Relaxed structures from a DFT study of Co at the Σ9 (114)[1-10] symmetric tilt grain boundary in fcc Rh

They can include metastable forms and reference structures, such as a clean host or a free molecule. Learned potentials proposed many of the starting structures, and made any amorphous part.

A periodic cell (CoRh215, net moment 4.8 μB), relaxed in r2SCAN with the first 32 atoms held:
216
Lattice="10.7498 0 0 5.3749 11.4019 0 0 0 24.5042" pbc="T T T"
Rh 3.359 2.843 0.064
Rh 6.047 2.843 0.064
Rh 8.734 2.843 0.064
Rh 11.422 2.843 0.064
Rh 6.047 10.683 0.658
Rh 8.734 10.683 0.658
Rh 11.422 10.683 0.658
Rh 14.109 10.683 0.658
Rh 3.359 6.33 1.08
Rh 6.047 6.33 1.08
Rh 8.734 6.33 1.08
Rh 11.422 6.33 1.08
Rh 2.016 1.375 1.727
Rh 4.703 1.375 1.727
Rh 7.39 1.375 1.727
Rh 10.078 1.375 1.727
Rh 3.359 7.076 22.777
Rh 6.047 7.076 22.777
Rh 8.734 7.076 22.777
Rh 11.422 7.076 22.777
Rh 2.016 0.629 23.424
Rh 4.703 0.629 23.424
Rh 7.39 0.629 23.424
Rh 10.078 0.629 23.424
Rh 4.703 4.982 23.847
Rh 7.39 4.982 23.847
Rh 10.078 4.982 23.847
Rh 12.766 4.982 23.847
Rh 4.703 8.544 24.44
Rh 7.39 8.544 24.44
Rh 10.078 8.544 24.44
Rh 12.766 8.544 24.44
Rh 2.014 4.12 2.227
Rh 4.702 4.12 2.227
Rh 7.389 4.119 2.228
Rh 10.077 4.12 2.227
Rh 6.046 8.623 2.241
Rh 8.733 8.623 2.241
Rh 11.42 8.623 2.241
Rh 14.108 8.622 2.241
Rh 6.047 11.059 3.2
Rh 8.733 11.06 3.2
Rh 11.422 11.06 3.201
Rh 14.11 11.06 3.2
Rh 4.703 6.618 3.375
Rh 7.39 6.618 3.375
Rh 10.078 6.618 3.375
Rh 12.765 6.618 3.375
Rh 3.359 2.263 3.847
Rh 6.047 2.263 3.849
Rh 8.735 2.263 3.847
Rh 11.422 2.263 3.847
Rh 4.703 9.161 4.446
Rh 7.39 9.161 4.446
Rh 10.077 9.162 4.446
Rh 12.765 9.162 4.446
Rh 3.358 4.721 4.654
Rh 6.046 4.721 4.654
Rh 8.734 4.721 4.654
Rh 11.421 4.721 4.655
Rh 2.015 0.372 5.332
Rh 4.703 0.374 5.332
Rh 7.391 0.373 5.332
Rh 10.079 0.372 5.331
Rh 6.047 7.219 5.63
Rh 8.735 7.218 5.629
Rh 11.422 7.22 5.629
Rh 14.108 7.218 5.629
Rh 2.015 2.845 6.133
Rh 4.702 2.846 6.132
Rh 7.392 2.846 6.132
Rh 10.079 2.845 6.133
Rh 6.047 9.867 6.634
Rh 8.733 9.87 6.631
Rh 11.421 9.873 6.631
Rh 14.11 9.87 6.631
Rh 4.702 5.315 6.93
Rh 7.391 5.314 6.93
Rh 10.078 5.315 6.931
Rh 12.764 5.315 6.931
Rh 0.672 0.97 7.608
Rh 3.36 0.969 7.6
Rh 6.047 0.972 7.604
Rh 8.734 0.969 7.599
Rh 4.7 7.925 7.815
Rh 7.394 7.925 7.815
Rh 10.079 7.93 7.815
Rh 12.764 7.93 7.815
Rh 3.352 3.423 8.424
Rh 6.047 3.427 8.418
Rh 8.742 3.423 8.424
Rh 11.422 3.425 8.424
Rh 7.39 10.477 8.884
Rh 10.077 10.479 8.884
Rh 12.766 10.479 8.884
Rh 15.453 10.477 8.884
Rh 3.357 6.033 9.058
Rh 6.047 6.03 9.058
Rh 8.736 6.033 9.059
Rh 11.421 6.027 9.062
Rh 4.702 1.574 10.034
Rh 7.394 1.575 10.034
Rh 6.048 8.471 10.015
Rh 8.736 8.474 10.018
Rh 11.422 8.476 10.016
Rh 14.109 8.474 10.018
Rh 2.011 1.571 10.057
Rh 10.084 1.57 10.058
Rh 4.694 4.317 10.53
Rh 7.4 4.317 10.53
Rh 10.1 4.297 10.563
Rh 12.744 4.298 10.563
Rh 6.047 10.756 11.18
Rh 8.732 10.768 11.181
Rh 11.422 10.772 11.179
Rh 14.111 10.768 11.181
Rh 3.356 6.412 11.592
Rh 6.047 6.41 11.592
Rh 8.737 6.412 11.592
Rh 11.421 6.417 11.589
Rh 3.36 2.863 12.201
Rh 6.046 2.864 12.194
Rh 8.732 2.862 12.201
Co 11.421 2.854 12.194
Rh 4.701 8.546 12.323
Rh 7.391 8.545 12.323
Rh 10.077 8.552 12.322
Rh 12.765 8.553 12.322
Rh 4.697 0.726 12.906
Rh 7.395 0.726 12.906
Rh 1.993 0.754 12.884
Rh 10.099 0.754 12.883
Rh 4.701 5.078 13.335
Rh 7.393 5.078 13.335
Rh 10.086 5.073 13.323
Rh 12.757 5.073 13.324
Rh 6.046 10.041 13.96
Rh 8.733 10.037 13.971
Rh 11.421 10.033 13.973
Rh 14.109 10.037 13.971
Rh 1.998 2.79 14.476
Rh 4.697 2.785 14.493
Rh 7.397 2.785 14.493
Rh 10.096 2.79 14.476
Rh 6.048 7.281 14.477
Rh 8.731 7.299 14.494
Rh 11.423 7.275 14.466
Rh 14.114 7.3 14.494
Rh 4.701 0.347 15.444
Rh 7.392 0.346 15.444
Rh 2.014 0.351 15.434
Rh 10.079 0.351 15.434
Rh 3.354 4.787 15.62
Rh 6.047 4.784 15.623
Rh 8.74 4.786 15.62
Rh 11.422 4.788 15.622
Rh 4.705 9.143 16.087
Rh 7.39 9.142 16.087
Rh 10.078 9.141 16.089
Rh 12.767 9.141 16.089
Rh 3.358 2.24 16.694
Rh 6.047 2.241 16.693
Rh 8.736 2.24 16.694
Rh 11.422 2.246 16.69
Rh 4.703 6.683 16.901
Rh 7.389 6.683 16.902
Rh 10.076 6.683 16.902
Rh 12.765 6.683 16.902
Rh 6.046 11.028 17.569
Rh 8.731 11.028 17.572
Rh 11.421 11.028 17.573
Rh 14.111 11.028 17.572
Rh 2.016 4.183 17.877
Rh 4.703 4.183 17.875
Rh 7.391 4.183 17.875
Rh 10.078 4.183 17.877
Rh 6.047 8.557 18.375
Rh 8.734 8.556 18.375
Rh 11.422 8.556 18.374
Rh 14.109 8.556 18.375
Rh 2.014 1.526 18.876
Rh 4.699 1.528 18.872
Rh 7.394 1.528 18.872
Rh 10.079 1.526 18.876
Rh 3.36 6.084 19.176
Rh 6.047 6.084 19.176
Rh 8.734 6.084 19.176
Rh 11.422 6.084 19.177
Rh 7.39 10.429 19.848
Rh 10.078 10.43 19.848
Rh 12.766 10.43 19.848
Rh 15.454 10.429 19.848
Rh 3.359 3.467 20.059
Rh 6.046 3.466 20.058
Rh 8.734 3.468 20.059
Rh 11.421 3.466 20.059
Rh 4.702 7.971 20.66
Rh 7.389 7.972 20.66
Rh 10.076 7.971 20.659
Rh 12.764 7.972 20.659
Rh 0.671 0.921 21.13
Rh 3.359 0.922 21.129
Rh 6.046 0.922 21.125
Rh 8.733 0.922 21.129
Rh 4.703 5.362 21.306
Rh 7.39 5.363 21.306
Rh 10.077 5.363 21.306
Rh 12.765 5.363 21.306
Rh 2.015 2.924 22.264
Rh 4.703 2.924 22.263
Rh 7.39 2.924 22.263
Rh 10.077 2.924 22.264
Rh 6.046 9.824 22.28
Rh 8.733 9.823 22.278
Rh 11.421 9.825 22.277
Rh 14.108 9.823 22.278

A periodic cell (CoRh215, net moment 5.5 μB), relaxed in r2SCAN with the first 32 atoms held:
216
Lattice="10.7498 0 0 5.3749 11.4019 0 0 0 24.5042" pbc="T T T"
Rh 3.359 2.843 0.064
Rh 6.047 2.843 0.064
Rh 8.734 2.843 0.064
Rh 11.422 2.843 0.064
Rh 6.047 10.683 0.658
Rh 8.734 10.683 0.658
Rh 11.422 10.683 0.658
Rh 14.109 10.683 0.658
Rh 3.359 6.33 1.08
Rh 6.047 6.33 1.08
Rh 8.734 6.33 1.08
Rh 11.422 6.33 1.08
Rh 2.016 1.375 1.727
Rh 4.703 1.375 1.727
Rh 7.39 1.375 1.727
Rh 10.078 1.375 1.727
Rh 3.359 7.076 22.777
Rh 6.047 7.076 22.777
Rh 8.734 7.076 22.777
Rh 11.422 7.076 22.777
Rh 2.016 0.629 23.424
Rh 4.703 0.629 23.424
Rh 7.39 0.629 23.424
Rh 10.078 0.629 23.424
Rh 4.703 4.982 23.847
Rh 7.39 4.982 23.847
Rh 10.078 4.982 23.847
Rh 12.766 4.982 23.847
Rh 4.703 8.544 24.44
Rh 7.39 8.544 24.44
Rh 10.078 8.544 24.44
Rh 12.766 8.544 24.44
Rh 2.014 4.122 2.224
Rh 4.702 4.122 2.226
Rh 7.389 4.122 2.226
Rh 10.077 4.122 2.224
Rh 6.046 8.625 2.246
Rh 8.732 8.625 2.242
Rh 11.42 8.624 2.241
Rh 14.109 8.625 2.242
Rh 6.047 11.063 3.201
Rh 8.734 11.063 3.2
Rh 11.422 11.062 3.2
Rh 14.109 11.063 3.2
Rh 4.702 6.622 3.375
Rh 7.391 6.622 3.375
Rh 10.079 6.622 3.375
Rh 12.764 6.622 3.375
Rh 3.359 2.266 3.845
Rh 6.047 2.266 3.846
Rh 8.734 2.266 3.844
Rh 11.422 2.268 3.843
Rh 4.7 9.169 4.45
Rh 7.393 9.169 4.45
Rh 10.078 9.166 4.446
Rh 12.764 9.166 4.446
Rh 3.359 4.724 4.65
Rh 8.733 4.724 4.65
Rh 6.046 4.725 4.652
Rh 11.421 4.726 4.652
Rh 2.015 0.38 5.334
Rh 4.703 0.377 5.332
Rh 7.391 0.377 5.333
Rh 10.079 0.38 5.334
Rh 6.047 7.224 5.628
Rh 8.736 7.225 5.628
Rh 11.422 7.227 5.634
Rh 14.107 7.224 5.628
Rh 2.014 2.85 6.125
Rh 4.702 2.848 6.129
Rh 7.391 2.848 6.129
Rh 10.079 2.85 6.125
Rh 6.047 9.877 6.632
Rh 8.733 9.877 6.63
Rh 11.422 9.88 6.637
Rh 14.11 9.877 6.629
Rh 4.703 5.321 6.924
Rh 7.39 5.321 6.924
Rh 10.077 5.322 6.924
Rh 12.766 5.322 6.924
Rh 0.672 0.978 7.614
Rh 3.362 0.976 7.612
Rh 6.047 0.971 7.61
Rh 8.732 0.976 7.612
Rh 4.702 7.937 7.812
Rh 7.392 7.937 7.812
Rh 10.083 7.942 7.819
Rh 12.761 7.942 7.819
Rh 3.356 3.439 8.401
Rh 6.047 3.43 8.411
Rh 8.737 3.439 8.401
Rh 11.422 3.442 8.407
Rh 7.397 10.48 8.885
Rh 10.088 10.492 8.91
Rh 12.755 10.491 8.909
Rh 15.446 10.48 8.885
Rh 3.358 6.037 9.051
Rh 6.047 6.037 9.053
Rh 8.735 6.037 9.051
Rh 11.421 6.037 9.056
Rh 2.019 1.572 10.034
Rh 4.705 1.579 10.039
Rh 7.388 1.579 10.038
Rh 10.075 1.571 10.035
Rh 6.047 8.474 10.015
Rh 8.741 8.473 10.014
Rh 11.422 8.511 10.039
Rh 14.104 8.473 10.014
Rh 4.703 4.321 10.523
Rh 7.391 4.321 10.523
Rh 10.076 4.319 10.527
Rh 12.767 4.319 10.527
Rh 8.747 10.744 11.184
Rh 14.096 10.744 11.184
Rh 6.046 10.764 11.176
Co 11.422 10.783 11.161
Rh 3.358 6.408 11.588
Rh 6.047 6.411 11.593
Rh 8.735 6.408 11.588
Rh 11.421 6.42 11.593
Rh 3.363 2.85 12.187
Rh 6.046 2.852 12.186
Rh 8.73 2.85 12.187
Rh 11.421 2.854 12.187
Rh 4.702 8.541 12.323
Rh 7.39 8.541 12.322
Rh 10.078 8.546 12.321
Rh 12.764 8.545 12.321
Rh 2.018 0.717 12.902
Rh 4.718 0.698 12.871
Rh 7.374 0.698 12.871
Rh 10.074 0.718 12.902
Rh 4.702 5.07 13.332
Rh 7.392 5.07 13.332
Rh 10.079 5.073 13.333
Rh 12.764 5.073 13.333
Rh 6.046 10.027 13.97
Rh 8.734 10.032 13.968
Rh 11.421 10.026 13.96
Rh 14.108 10.032 13.967
Rh 2.017 2.777 14.488
Rh 4.705 2.774 14.487
Rh 7.389 2.774 14.487
Rh 10.077 2.777 14.488
Rh 6.048 7.279 14.473
Rh 8.734 7.277 14.489
Rh 11.422 7.286 14.472
Rh 14.111 7.277 14.491
Rh 2.015 0.339 15.443
Rh 4.706 0.341 15.435
Rh 7.387 0.341 15.435
Rh 10.077 0.339 15.443
Rh 3.359 4.778 15.624
Rh 6.047 4.777 15.626
Rh 8.735 4.778 15.624
Rh 11.422 4.779 15.624
Rh 4.703 9.135 16.09
Rh 7.392 9.134 16.09
Rh 10.079 9.135 16.089
Rh 12.765 9.135 16.089
Rh 3.361 2.234 16.69
Rh 6.047 2.232 16.691
Rh 8.732 2.234 16.69
Rh 11.421 2.234 16.692
Rh 4.703 6.674 16.899
Rh 7.388 6.674 16.899
Rh 10.076 6.676 16.902
Rh 12.765 6.676 16.902
Rh 6.046 11.023 17.574
Rh 8.735 11.023 17.572
Rh 11.421 11.023 17.573
Rh 14.107 11.023 17.572
Rh 2.016 4.175 17.876
Rh 4.703 4.175 17.877
Rh 7.391 4.175 17.877
Rh 10.078 4.175 17.876
Rh 6.047 8.552 18.376
Rh 8.734 8.551 18.375
Rh 11.421 8.55 18.374
Rh 14.109 8.551 18.375
Rh 2.015 1.522 18.876
Rh 4.702 1.522 18.876
Rh 7.39 1.522 18.876
Rh 10.077 1.522 18.875
Rh 3.36 6.079 19.175
Rh 6.047 6.079 19.175
Rh 8.734 6.079 19.175
Rh 11.422 6.078 19.176
Rh 7.391 10.426 19.849
Rh 10.079 10.425 19.849
Rh 12.765 10.425 19.848
Rh 15.453 10.426 19.848
Rh 3.359 3.463 20.06
Rh 6.046 3.463 20.06
Rh 8.734 3.463 20.06
Rh 11.421 3.463 20.059
Rh 4.702 7.967 20.658
Rh 7.389 7.968 20.658
Rh 10.077 7.967 20.658
Rh 12.764 7.967 20.658
Rh 0.671 0.919 21.13
Rh 3.359 0.918 21.129
Rh 6.046 0.918 21.129
Rh 8.733 0.918 21.129
Rh 4.702 5.361 21.306
Rh 7.39 5.361 21.306
Rh 10.077 5.36 21.307
Rh 12.765 5.361 21.307
Rh 2.015 2.923 22.264
Rh 4.702 2.923 22.264
Rh 7.39 2.923 22.264
Rh 10.077 2.923 22.264
Rh 6.046 9.822 22.278
Rh 8.733 9.822 22.278
Rh 11.421 9.822 22.281
Rh 14.108 9.822 22.278

A periodic cell (CoRh215, net moment 4.5 μB), relaxed in r2SCAN with the first 32 atoms held:
216
Lattice="10.7498 0 0 5.3749 11.4019 0 0 0 24.5042" pbc="T T T"
Rh 3.359 2.843 0.064
Rh 6.047 2.843 0.064
Rh 8.734 2.843 0.064
Rh 11.422 2.843 0.064
Rh 6.047 10.683 0.658
Rh 8.734 10.683 0.658
Rh 11.422 10.683 0.658
Rh 14.109 10.683 0.658
Rh 3.359 6.33 1.08
Rh 6.047 6.33 1.08
Rh 8.734 6.33 1.08
Rh 11.422 6.33 1.08
Rh 2.016 1.375 1.727
Rh 4.703 1.375 1.727
Rh 7.39 1.375 1.727
Rh 10.078 1.375 1.727
Rh 3.359 7.076 22.777
Rh 6.047 7.076 22.777
Rh 8.734 7.076 22.777
Rh 11.422 7.076 22.777
Rh 2.016 0.629 23.424
Rh 4.703 0.629 23.424
Rh 7.39 0.629 23.424
Rh 10.078 0.629 23.424
Rh 4.703 4.982 23.847
Rh 7.39 4.982 23.847
Rh 10.078 4.982 23.847
Rh 12.766 4.982 23.847
Rh 4.703 8.544 24.44
Rh 7.39 8.544 24.44
Rh 10.078 8.544 24.44
Rh 12.766 8.544 24.44
Rh 2.015 4.121 2.226
Rh 4.702 4.122 2.225
Rh 7.389 4.123 2.221
Rh 10.077 4.122 2.225
Rh 6.045 8.624 2.24
Rh 8.733 8.624 2.24
Rh 11.421 8.625 2.24
Rh 14.108 8.625 2.241
Rh 6.046 11.061 3.198
Rh 8.734 11.06 3.197
Rh 11.42 11.063 3.199
Rh 14.11 11.064 3.201
Rh 4.702 6.621 3.373
Rh 7.39 6.622 3.374
Rh 10.078 6.621 3.373
Rh 12.765 6.621 3.374
Rh 3.36 2.265 3.845
Rh 6.048 2.269 3.842
Rh 8.733 2.269 3.841
Rh 11.422 2.266 3.845
Rh 4.703 9.165 4.445
Rh 7.39 9.163 4.448
Rh 10.076 9.164 4.444
Rh 12.765 9.165 4.446
Rh 6.045 4.725 4.649
Rh 8.731 4.725 4.647
Rh 3.358 4.724 4.653
Rh 11.42 4.724 4.652
Rh 2.016 0.375 5.328
Rh 4.709 0.375 5.321
Rh 7.391 0.377 5.328
Rh 10.074 0.377 5.326
Rh 6.044 7.221 5.627
Rh 8.735 7.221 5.627
Rh 11.422 7.226 5.627
Rh 14.108 7.225 5.628
Rh 2.016 2.848 6.13
Rh 4.704 2.849 6.126
Rh 7.39 2.851 6.13
Rh 10.075 2.851 6.125
Rh 6.048 9.878 6.631
Rh 8.733 9.879 6.63
Rh 11.421 9.878 6.63
Rh 14.11 9.878 6.631
Rh 4.702 5.324 6.923
Rh 7.389 5.323 6.924
Rh 10.073 5.327 6.919
Rh 12.763 5.319 6.927
Rh 0.675 0.979 7.596
Rh 3.361 0.976 7.595
Rh 6.045 0.976 7.6
Rh 8.735 0.977 7.601
Rh 4.704 7.938 7.813
Rh 7.39 7.933 7.811
Rh 10.076 7.939 7.813
Rh 12.765 7.934 7.813
Rh 3.351 3.419 8.407
Rh 6.041 3.432 8.407
Rh 8.736 3.432 8.407
Rh 11.422 3.431 8.404
Rh 7.394 10.505 8.887
Rh 10.073 10.488 8.884
Rh 12.765 10.487 8.884
Rh 15.458 10.489 8.883
Rh 3.357 6.037 9.055
Rh 6.044 6.037 9.054
Rh 8.734 6.037 9.053
Rh 11.421 6.038 9.054
Co 2.002 1.566 10.037
Rh 7.385 1.577 10.032
Rh 10.122 1.581 10.04
Rh 6.05 8.482 10.015
Rh 8.734 8.48 10.017
Rh 11.421 8.479 10.015
Rh 14.112 8.48 10.015
Rh 4.64 1.568 10.05
Rh 4.697 4.315 10.521
Rh 7.389 4.315 10.521
Rh 10.082 4.315 10.523
Rh 12.765 4.299 10.514
Rh 6.052 10.777 11.175
Rh 8.732 10.766 11.184
Rh 11.418 10.766 11.18
Rh 14.111 10.767 11.179
Rh 3.358 6.411 11.592
Rh 6.047 6.413 11.589
Rh 8.732 6.411 11.588
Rh 11.423 6.409 11.59
Rh 3.356 2.865 12.197
Rh 6.043 2.864 12.195
Rh 8.734 2.863 12.195
Rh 11.425 2.859 12.196
Rh 4.7 8.544 12.322
Rh 7.391 8.546 12.32
Rh 10.084 8.535 12.327
Rh 12.765 8.549 12.319
Rh 2.018 0.72 12.901
Rh 4.702 0.724 12.91
Rh 7.389 0.724 12.905
Rh 10.078 0.721 12.909
Rh 4.706 5.082 13.34
Rh 7.39 5.078 13.336
Rh 10.075 5.084 13.339
Rh 12.765 5.069 13.33
Rh 6.046 10.028 13.972
Rh 8.736 10.028 13.97
Rh 11.422 10.031 13.974
Rh 14.109 10.031 13.974
Rh 2.017 2.779 14.493
Rh 4.705 2.783 14.499
Rh 7.391 2.782 14.494
Rh 10.078 2.782 14.494
Rh 6.047 7.281 14.483
Rh 8.734 7.28 14.484
Rh 11.423 7.284 14.483
Rh 14.11 7.285 14.482
Rh 2.016 0.339 15.449
Rh 4.703 0.342 15.449
Rh 7.391 0.342 15.447
Rh 10.079 0.342 15.448
Rh 3.359 4.783 15.628
Rh 6.048 4.784 15.63
Rh 8.734 4.782 15.63
Rh 11.424 4.782 15.628
Rh 4.703 9.138 16.095
Rh 7.391 9.136 16.091
Rh 10.079 9.138 16.095
Rh 12.766 9.138 16.094
Rh 3.359 2.237 16.697
Rh 6.047 2.238 16.696
Rh 8.736 2.238 16.695
Rh 11.423 2.237 16.697
Rh 4.702 6.679 16.905
Rh 7.39 6.679 16.905
Rh 10.078 6.678 16.904
Rh 12.764 6.679 16.902
Rh 6.046 11.025 17.578
Rh 8.734 11.024 17.578
Rh 11.422 11.024 17.579
Rh 14.109 11.025 17.578
Rh 2.016 4.179 17.88
Rh 4.703 4.179 17.88
Rh 7.391 4.178 17.881
Rh 10.079 4.179 17.88
Rh 6.047 8.553 18.378
Rh 8.734 8.553 18.378
Rh 11.422 8.553 18.378
Rh 14.109 8.553 18.378
Rh 2.015 1.523 18.88
Rh 4.703 1.523 18.88
Rh 7.39 1.524 18.878
Rh 10.077 1.523 18.879
Rh 3.36 6.081 19.178
Rh 6.047 6.081 19.178
Rh 8.735 6.081 19.178
Rh 11.422 6.081 19.178
Rh 7.391 10.427 19.852
Rh 10.078 10.427 19.853
Rh 12.766 10.427 19.853
Rh 15.454 10.427 19.853
Rh 3.359 3.464 20.061
Rh 6.046 3.464 20.062
Rh 8.734 3.464 20.062
Rh 11.421 3.465 20.061
Rh 4.702 7.969 20.66
Rh 7.389 7.969 20.66
Rh 10.077 7.969 20.66
Rh 12.764 7.969 20.66
Rh 0.672 0.919 21.131
Rh 3.359 0.92 21.131
Rh 6.046 0.92 21.131
Rh 8.734 0.92 21.132
Rh 4.702 5.361 21.308
Rh 7.39 5.361 21.308
Rh 10.078 5.361 21.308
Rh 12.765 5.361 21.308
Rh 2.015 2.923 22.265
Rh 4.702 2.924 22.265
Rh 7.39 2.923 22.265
Rh 10.078 2.923 22.265
Rh 6.046 9.822 22.281
Rh 8.733 9.822 22.281
Rh 11.421 9.822 22.281
Rh 14.108 9.822 22.281

A periodic cell (CoRh215, net moment 4.4 μB), relaxed in r2SCAN with the first 32 atoms held:
216
Lattice="10.7498 0 0 5.3749 11.4019 0 0 0 24.5042" pbc="T T T"
Rh 3.359 2.843 0.064
Rh 6.047 2.843 0.064
Rh 8.734 2.843 0.064
Rh 11.422 2.843 0.064
Rh 6.047 10.683 0.658
Rh 8.734 10.683 0.658
Rh 11.422 10.683 0.658
Rh 14.109 10.683 0.658
Rh 3.359 6.33 1.08
Rh 6.047 6.33 1.08
Rh 8.734 6.33 1.08
Rh 11.422 6.33 1.08
Rh 2.016 1.375 1.727
Rh 4.703 1.375 1.727
Rh 7.39 1.375 1.727
Rh 10.078 1.375 1.727
Rh 3.359 7.076 22.777
Rh 6.047 7.076 22.777
Rh 8.734 7.076 22.777
Rh 11.422 7.076 22.777
Rh 2.016 0.629 23.424
Rh 4.703 0.629 23.424
Rh 7.39 0.629 23.424
Rh 10.078 0.629 23.424
Rh 4.703 4.982 23.847
Rh 7.39 4.982 23.847
Rh 10.078 4.982 23.847
Rh 12.766 4.982 23.847
Rh 4.703 8.544 24.44
Rh 7.39 8.544 24.44
Rh 10.078 8.544 24.44
Rh 12.766 8.544 24.44
Rh 2.014 4.122 2.225
Rh 4.703 4.121 2.223
Rh 7.389 4.121 2.226
Rh 10.076 4.121 2.222
Rh 6.044 8.625 2.244
Rh 8.735 8.625 2.244
Rh 11.421 8.624 2.24
Rh 14.107 8.624 2.241
Rh 6.046 11.063 3.2
Rh 8.736 11.063 3.2
Rh 11.423 11.062 3.202
Rh 14.108 11.062 3.201
Rh 4.702 6.619 3.374
Rh 7.391 6.621 3.374
Rh 10.079 6.619 3.374
Rh 12.765 6.618 3.377
Rh 3.358 2.266 3.843
Rh 6.047 2.265 3.848
Rh 8.734 2.265 3.848
Rh 11.423 2.266 3.843
Rh 4.702 9.165 4.444
Rh 7.39 9.165 4.443
Rh 10.079 9.165 4.444
Rh 12.765 9.164 4.45
Rh 3.362 4.721 4.655
Rh 6.048 4.726 4.652
Rh 8.732 4.725 4.652
Rh 11.418 4.721 4.654
Rh 2.016 0.38 5.332
Rh 4.708 0.379 5.334
Rh 7.391 0.376 5.338
Rh 10.074 0.379 5.334
Rh 6.046 7.225 5.627
Rh 8.735 7.225 5.627
Rh 11.423 7.223 5.627
Rh 14.108 7.223 5.627
Rh 7.39 2.848 6.132
Rh 2.015 2.851 6.128
Rh 4.704 2.854 6.123
Rh 10.077 2.854 6.123
Rh 6.045 9.882 6.626
Rh 8.735 9.882 6.626
Rh 11.431 9.883 6.642
Rh 14.1 9.883 6.643
Rh 4.702 5.324 6.927
Rh 7.39 5.32 6.928
Rh 10.078 5.324 6.927
Rh 12.765 5.318 6.924
Rh 0.667 0.977 7.602
Rh 3.366 0.977 7.601
Rh 6.063 0.96 7.627
Rh 8.72 0.96 7.626
Rh 4.7 7.941 7.808
Rh 7.391 7.942 7.809
Rh 10.082 7.941 7.808
Rh 12.766 7.95 7.812
Rh 3.362 3.433 8.408
Rh 6.049 3.431 8.412
Rh 8.732 3.431 8.412
Rh 11.419 3.433 8.408
Rh 7.39 10.481 8.879
Rh 10.091 10.482 8.877
Co 12.766 10.475 8.875
Rh 15.44 10.482 8.877
Rh 3.356 6.044 9.054
Rh 6.045 6.044 9.054
Rh 8.736 6.044 9.054
Rh 11.424 6.044 9.054
Rh 2.017 1.574 10.021
Rh 4.705 1.581 10.023
Rh 7.391 1.551 10.011
Rh 10.078 1.581 10.023
Rh 6.046 8.479 10.011
Rh 8.737 8.479 10.011
Rh 11.434 8.498 9.995
Rh 14.099 8.498 9.995
Rh 4.704 4.33 10.528
Rh 7.391 4.335 10.532
Rh 10.078 4.33 10.528
Rh 12.765 4.328 10.527
Rh 11.435 10.787 11.137
Rh 14.095 10.787 11.137
Rh 6.041 10.768 11.173
Rh 8.74 10.768 11.173
Rh 3.357 6.429 11.591
Rh 6.045 6.423 11.595
Rh 8.735 6.423 11.595
Rh 11.423 6.429 11.591
Rh 3.359 2.854 12.183
Rh 6.047 2.854 12.183
Rh 8.733 2.854 12.183
Rh 11.421 2.854 12.183
Rh 4.7 8.562 12.308
Rh 7.39 8.56 12.313
Rh 10.08 8.562 12.308
Rh 12.765 8.568 12.303
Rh 2.015 0.717 12.904
Rh 4.708 0.716 12.901
Rh 7.39 0.713 12.901
Rh 10.071 0.716 12.9
Rh 4.702 5.074 13.328
Rh 7.39 5.071 13.328
Rh 10.079 5.074 13.328
Rh 12.765 5.075 13.326
Rh 6.045 10.028 13.974
Rh 8.735 10.028 13.974
Rh 11.422 10.026 13.973
Rh 14.107 10.026 13.973
Rh 2.015 2.777 14.486
Rh 4.703 2.776 14.486
Rh 7.39 2.776 14.487
Rh 10.078 2.776 14.486
Rh 6.048 7.28 14.477
Rh 8.734 7.28 14.477
Rh 11.422 7.282 14.468
Rh 14.11 7.282 14.468
Rh 2.015 0.339 15.444
Rh 4.704 0.339 15.444
Rh 7.39 0.339 15.445
Rh 10.077 0.339 15.444
Rh 3.358 4.782 15.62
Rh 6.046 4.778 15.621
Rh 8.736 4.778 15.621
Rh 11.423 4.782 15.62
Rh 4.704 9.134 16.091
Rh 7.391 9.135 16.092
Rh 10.078 9.134 16.091
Rh 12.766 9.135 16.094
Rh 3.359 2.237 16.691
Rh 6.047 2.236 16.692
Rh 8.734 2.236 16.692
Rh 11.421 2.237 16.691
Rh 4.702 6.676 16.899
Rh 7.389 6.676 16.898
Rh 10.077 6.676 16.899
Rh 12.764 6.676 16.9
Rh 6.046 11.023 17.575
Rh 8.733 11.023 17.575
Rh 11.421 11.023 17.576
Rh 14.109 11.024 17.576
Rh 2.016 4.177 17.875
Rh 4.703 4.177 17.875
Rh 7.391 4.178 17.875
Rh 10.078 4.177 17.875
Rh 6.046 8.551 18.375
Rh 8.734 8.551 18.376
Rh 11.422 8.551 18.375
Rh 14.109 8.551 18.375
Rh 2.015 1.523 18.875
Rh 4.702 1.523 18.876
Rh 7.39 1.523 18.876
Rh 10.078 1.523 18.876
Rh 3.36 6.079 19.175
Rh 6.047 6.079 19.174
Rh 8.734 6.079 19.174
Rh 11.422 6.079 19.175
Rh 7.391 10.426 19.851
Rh 10.078 10.426 19.851
Rh 12.766 10.426 19.85
Rh 15.453 10.426 19.851
Rh 3.359 3.464 20.059
Rh 6.046 3.464 20.058
Rh 8.734 3.464 20.059
Rh 11.421 3.464 20.059
Rh 4.702 7.968 20.659
Rh 7.389 7.968 20.659
Rh 10.077 7.968 20.659
Rh 12.764 7.968 20.659
Rh 0.671 0.92 21.129
Rh 3.359 0.92 21.129
Rh 6.046 0.919 21.129
Rh 8.733 0.919 21.129
Rh 4.703 5.361 21.306
Rh 7.39 5.361 21.306
Rh 10.077 5.361 21.306
Rh 12.765 5.361 21.306
Rh 2.015 2.923 22.264
Rh 4.702 2.923 22.264
Rh 7.39 2.923 22.263
Rh 10.077 2.923 22.264
Rh 6.045 9.822 22.279
Rh 8.733 9.822 22.28
Rh 11.42 9.822 22.28
Rh 14.108 9.822 22.28
